Relaxed structures: P63/mmc Ti(0001) on I4/mmm SrO2(001)

5 cells of Ti(0001) on 3 of SrO2(001), with [1-100] along [110]; the film is strained by +2.3% and −1.6% in the plane and −0.3% along its normal. The learned potential PET-MAD placed the film on the substrate, for up to three pairs of terminations. DFT then relaxed up to 6 Å on each side of the interface, with the rest of the substrate held and the rest of the film rigid, and the same atoms of each slab alone.

The interface (O36Sr18Ti25), relaxed in r2SCAN+rVV10:
79
Lattice="3.5317 3.5317 0 -7.0633 3.5317 0 0 0 43.2" pbc="T T F"
O -3.535 3.525 6.782
O -0.004 3.525 6.782
O -3.536 7.056 6.782
Sr -1.77 1.759 7.581
Sr -5.301 5.291 7.581
Sr -1.77 5.291 7.581
O -3.535 3.525 8.29
O -0.003 3.525 8.29
O -3.535 7.057 8.29
O -1.775 1.771 10.134
O 1.756 1.771 10.134
O -1.775 5.303 10.134
Sr -3.536 3.532 10.885
Sr -0.005 3.532 10.885
Sr 3.527 3.532 10.885
O -1.766 1.766 11.626
O 1.766 1.766 11.626
O -1.766 5.298 11.626
O 0 0 13.448
O -3.532 3.532 13.448
O 0 3.532 13.448
Sr -1.766 1.766 14.197
Sr 1.766 1.766 14.197
Sr -1.766 5.298 14.197
O 0 0 14.946
O -3.532 3.532 14.946
O 0 3.532 14.946
O -1.766 1.766 16.768
O 1.766 1.766 16.768
O -1.766 5.298 16.768
Sr 0 0 17.517
Sr -3.532 3.532 17.517
Sr 0 3.532 17.517
O -1.766 1.766 18.266
O 1.766 1.766 18.266
O -1.766 5.298 18.266
O 0 0 20.088
O -3.532 3.532 20.088
O 0 3.532 20.088
Sr -1.771 1.76 20.601
Sr -5.294 5.28 20.992
Sr -1.782 5.299 20.992
O -0.105 0.086 21.572
O -3.445 3.425 21.572
O -0.011 3.519 21.565
O 1.718 1.789 23.52
O -1.741 5.248 23.519
Sr -0.05 3.479 23.971
Sr -3.647 3.607 24.029
Sr -3.453 6.947 24.03
O -1.841 1.688 24.952
O -5.948 3.849 26.317
O -3.207 4.638 26.317
O -0.019 3.506 26.42
Ti -2.205 1.321 26.744
Ti 0.679 1.911 27.271
Ti -1.61 4.199 27.27
Ti -4.381 3.396 27.421
Ti -3.66 6.203 27.424
Ti -0.701 0.809 29.533
Ti -2.7 2.816 29.526
Ti -4.965 4.955 29.61
Ti -2.087 5.612 29.608
Ti 0.077 3.588 29.694
Ti -2.249 1.269 31.885
Ti 0.577 1.976 31.885
Ti -4.368 3.388 31.885
Ti -1.542 4.095 31.885
Ti -3.661 6.214 31.885
Ti -0.661 0.748 34.237
Ti -2.78 2.867 34.237
Ti 0.046 3.574 34.237
Ti -4.899 4.986 34.237
Ti -2.073 5.692 34.237
Ti -2.274 1.255 36.4
Ti 0.552 1.961 36.4
Ti -4.393 3.374 36.4
Ti -1.568 4.08 36.4
Ti -3.687 6.199 36.4

The strained slab of P63/mmc Ti(0001) alone (Ti25), relaxed in r2SCAN+rVV10:
25
Lattice="3.5317 3.5317 0 -7.0633 3.5317 0 0 0 22.4" pbc="T T F"
Ti -2.302 1.194 6.693
Ti 0.525 1.901 6.697
Ti -4.419 3.311 6.696
Ti -1.595 4.018 6.697
Ti -3.713 6.137 6.696
Ti -0.725 0.662 8.846
Ti -2.842 2.78 8.848
Ti -0.017 3.489 8.847
Ti -4.962 4.9 8.848
Ti -2.136 5.607 8.848
Ti -2.291 1.203 11.2
Ti 0.534 1.909 11.2
Ti -4.41 3.322 11.2
Ti -1.585 4.028 11.2
Ti -3.704 6.147 11.2
Ti -0.703 0.682 13.552
Ti -2.822 2.801 13.552
Ti 0.003 3.507 13.552
Ti -4.941 4.92 13.552
Ti -2.116 5.626 13.552
Ti -2.316 1.188 15.716
Ti 0.509 1.895 15.716
Ti -4.435 3.308 15.716
Ti -1.61 4.014 15.716
Ti -3.729 6.133 15.716
